Relaxed point defects in Ga3AsTe2Se (Cm)

Each is one defect in a periodic cell, named by the atoms that it adds and removes. Nearby atoms may have rearranged, and its site needn't be the most stable one. Unless it was free, the lattice is the bulk crystal's, which may come from another functional.

Mn in place of one Ga atom (As8Ga23MnSe8Te16, atomic moments summing to 3.9 μB), relaxed in HSE06:
56
Lattice="1.0941 8.1309 -6.988 1.0941 -8.1309 -6.988 -13.3613 0 0.0498" pbc="T T T"
Ga 2.176 -0.001 -13.949
Se -8.904 -0.008 -13.342
Te -5.991 -2.027 -11.7
Te 0.675 -0.005 -11.745
Te -5.99 2.019 -11.699
Ga 1.466 -2.047 -10.285
Ga 1.463 2.042 -10.286
Ga -5.242 -4.067 -10.23
Te -9.316 -2.097 -10.189
Ga -5.189 -0.002 -10.207
Te -9.317 2.085 -10.199
Ga -5.243 4.067 -10.233
Te -2.636 -4.07 -10.089
Te -2.589 -0.004 -10.102
Te -2.638 4.065 -10.091
Mn -8.948 -0.003 -8.467
Ga -8.874 4.003 -8.462
Ga -2.202 -6.09 -8.429
Ga -8.875 -4.01 -8.445
Ga -2.202 -2.031 -8.441
Ga -2.206 2.03 -8.443
Ga -2.203 6.09 -8.43
As 0.256 2.034 -8.15
As 0.275 -6.096 -8.119
As -6.412 -4.044 -8.085
As 0.261 -2.039 -8.148
As -6.393 -0.003 -8.108
As -6.414 4.04 -8.089
As 0.274 6.091 -8.12
Ga 1.067 -4.052 -6.963
Ga -5.553 -1.99 -6.958
Ga 0.987 0 -6.954
Ga -5.556 1.99 -6.959
Ga 1.065 4.049 -6.967
Ga -5.607 -6.086 -6.938
Ga -5.606 6.085 -6.939
Se -3.326 -6.102 -6.377
Se -10.006 -3.858 -6.378
Se -3.281 -2.067 -6.369
Se -3.284 2.071 -6.371
Se -10.003 3.86 -6.393
Se -3.326 6.102 -6.377
Se -10.091 0.046 -6.311
Te -0.451 -4.055 -4.763
Te -0.447 4.046 -4.764
Te -7.072 -2.026 -4.736
Te -0.467 -0.004 -4.717
Te -7.071 2.023 -4.733
Ga 0.359 -2.042 -3.277
Ga 0.36 2.039 -3.276
Ga -6.324 0 -3.238
Te -10.398 -2.033 -3.065
Te -3.722 -0.002 -3.085
Te -10.397 2.035 -3.056
Ga -9.967 0.001 -1.421
As -7.508 -0.003 -1.101

Mn in place of one Ga atom (As8Ga23MnSe8Te16, charge -1, atomic moments summing to 4.5 μB), relaxed in HSE06:
56
Lattice="1.0941 8.1309 -6.988 1.0941 -8.1309 -6.988 -13.3613 0 0.0498" pbc="T T T"
Ga 2.173 0 -13.961
Se -8.909 0.002 -13.359
Te -5.98 -2.022 -11.698
Te 0.696 -0.003 -11.737
Te -5.981 2.014 -11.697
Ga 1.481 -2.053 -10.272
Ga 1.48 2.053 -10.271
Ga -5.247 -4.075 -10.23
Ga -5.176 -0.001 -10.199
Ga -5.246 4.072 -10.23
Te -2.639 -4.071 -10.1
Te -9.31 -2.091 -10.139
Te -2.574 -0.003 -10.096
Te -9.311 2.084 -10.142
Te -2.638 4.064 -10.101
Ga -8.911 4.044 -8.454
Ga -2.2 -6.1 -8.449
Ga -8.91 -4.046 -8.449
Ga -2.175 -2.041 -8.442
Mn -8.968 -0.001 -8.375
Ga -2.176 2.041 -8.441
Ga -2.201 6.099 -8.449
As 0.266 -6.096 -8.132
As -6.431 -4.049 -8.093
As 0.278 -2.03 -8.134
As -6.397 -0.003 -8.109
As 0.277 2.027 -8.134
As -6.432 4.044 -8.094
As 0.265 6.093 -8.133
Ga -5.611 -6.087 -6.953
Ga 1.083 -4.055 -6.968
Ga -5.558 -1.996 -6.966
Ga -5.559 1.995 -6.967
Ga 1.084 4.057 -6.97
Ga -5.611 6.085 -6.954
Ga 1.071 0.001 -6.923
Se -3.328 -6.113 -6.395
Se -9.997 -4.092 -6.372
Se -3.283 -2.083 -6.38
Se -3.285 2.084 -6.381
Se -9.996 4.106 -6.377
Se -3.329 6.113 -6.395
Se -10.093 0.007 -6.212
Te -0.442 -4.056 -4.762
Te -0.439 4.05 -4.763
Te -7.09 -2.036 -4.744
Te -0.493 -0.003 -4.728
Te -7.09 2.028 -4.744
Ga 0.359 -2.025 -3.29
Ga 0.359 2.024 -3.289
Ga -6.352 -0.002 -3.247
Te -10.395 -2.028 -3.103
Te -3.745 -0.003 -3.113
Te -10.395 2.025 -3.098
Ga -9.998 -0.001 -1.451
As -7.533 -0.002 -1.108

Mn in place of one Ga atom (As8Ga23MnSe8Te16, charge +2, atomic moments summing to 2.5 μB), relaxed in HSE06:
56
Lattice="1.0941 8.1309 -6.988 1.0941 -8.1309 -6.988 -13.3613 0 0.0498" pbc="T T T"
Ga -11.173 -0.025 -13.873
Se -8.905 -0.225 -13.286
Te -5.985 -2.05 -11.68
Te 0.66 -0.054 -11.749
Te -6.01 2.011 -11.714
Ga 1.498 -2.051 -10.259
Ga 1.421 2.017 -10.308
Te -9.339 2.066 -10.293
Ga -5.276 4.085 -10.282
Te -2.659 4.097 -10.269
Ga -5.199 -4.061 -10.195
Ga -5.182 0.003 -10.23
Te -9.287 -2.125 -10.067
Te -2.583 -0.009 -10.115
Te -2.595 -4.059 -9.986
Ga -2.215 2.111 -8.599
Ga -8.915 4.004 -8.57
Mn -8.91 0.038 -8.473
Ga -2.17 6.002 -8.509
Ga -2.167 -6.108 -8.356
Ga -2.157 -1.991 -8.392
Ga -8.855 -4.072 -8.344
As 0.2 2.05 -8.186
As 0.309 -6.118 -8.095
As -6.38 -4.064 -8.057
As 0.32 -2.024 -8.105
As -6.372 0.022 -8.125
As -6.481 4.053 -8.15
As 0.277 6.081 -8.123
Ga 0.979 0.061 -6.952
Ga -5.636 2.052 -6.981
Ga 1.016 4.034 -6.98
Ga -5.578 -6.104 -6.902
Ga 1.076 -4.078 -6.934
Ga -5.576 -2.009 -6.932
Ga -5.665 6.044 -6.943
Se -3.321 2.467 -6.495
Se -10.021 3.706 -6.467
Se -3.348 5.621 -6.454
Se -3.301 -1.786 -6.35
Se -10.117 0.586 -6.426
Se -3.304 -6.166 -6.306
Se -10.001 -3.983 -6.271
Te -0.474 -4.055 -4.777
Te -7.121 -1.991 -4.752
Te -0.463 0.019 -4.715
Te -7.031 2.037 -4.697
Te -0.392 4.027 -4.719
Ga 0.33 -2.041 -3.294
Ga -6.316 -0.015 -3.227
Ga 0.406 2.011 -3.244
Te -10.43 -2.014 -3.092
Te -3.72 -0.01 -3.017
Te -10.355 2 -2.969
Ga -9.958 -0.055 -1.356
As -7.478 -0.016 -1.079

Mn in place of one Ga atom (As8Ga23MnSe8Te16, charge +4, atomic moments summing to 2.5 μB), loosely relaxed in HSE06:
56
Lattice="1.0941 8.1309 -6.988 1.0941 -8.1309 -6.988 -13.3613 0 0.0498" pbc="T T T"
Se -8.915 0.465 -13.383
Te -6.066 -2.04 -11.74
Te 0.682 -0.005 -11.725
Te -5.991 2.032 -11.687
Ga 1.467 -2.036 -10.275
Ga -5.209 -0.032 -10.284
Te -2.585 -0.029 -10.272
Ga 1.431 2.045 -10.275
Ga -5.229 -4.027 -10.243
Ga -5.241 4.082 -10.245
Te -2.626 -4.039 -10.078
Te -9.289 -2.141 -10.062
Te -9.308 2.028 -10.081
Te -2.636 4.106 -10.11
Ga -2.228 1.992 -8.613
Ga -2.141 -1.974 -8.518
Ga -2.251 -6.062 -8.415
Ga -8.812 -4.161 -8.443
Mn -8.918 -0.059 -8.429
Ga -8.846 4.014 -8.412
Ga -2.186 6.07 -8.364
As 0.199 2.053 -8.165
As 0.209 -6.083 -8.147
As -6.369 -4.096 -8.087
As 0.337 -2.023 -8.105
As -6.373 -0.022 -8.134
As -6.397 4.072 -8.093
As 0.309 6.104 -8.079
Ga 1.037 -8.071 -6.975
Ga 1.032 -4.105 -6.957
Ga 0.994 0.066 -6.972
Ga -5.661 2.032 -6.953
Ga -5.563 -6.106 -6.898
Ga -5.641 -2.055 -6.928
Ga 1.009 4.039 -6.946
Ga -5.591 6.091 -6.905
Se -3.322 -1.613 -6.458
Se -3.328 1.678 -6.503
Se -10.013 -4.507 -6.388
Se -10.081 0.57 -6.394
Se -10.041 3.673 -6.364
Se -3.297 -5.928 -6.32
Se -3.325 5.838 -6.324
Te -0.431 -4.04 -4.743
Te -7.14 -2.026 -4.739
Te -0.43 0.002 -4.708
Te -7.046 2.022 -4.685
Te -0.447 4.046 -4.729
Ga 0.371 2.039 -3.258
Ga 0.35 -2.035 -3.249
Ga -6.3 -0.03 -3.24
Te -10.364 2.009 -3.157
Te -10.411 -2.041 -2.98
Te -3.7 -0.022 -3.01
Ga -9.891 0.059 -1.452
As -7.448 -0.002 -1.08
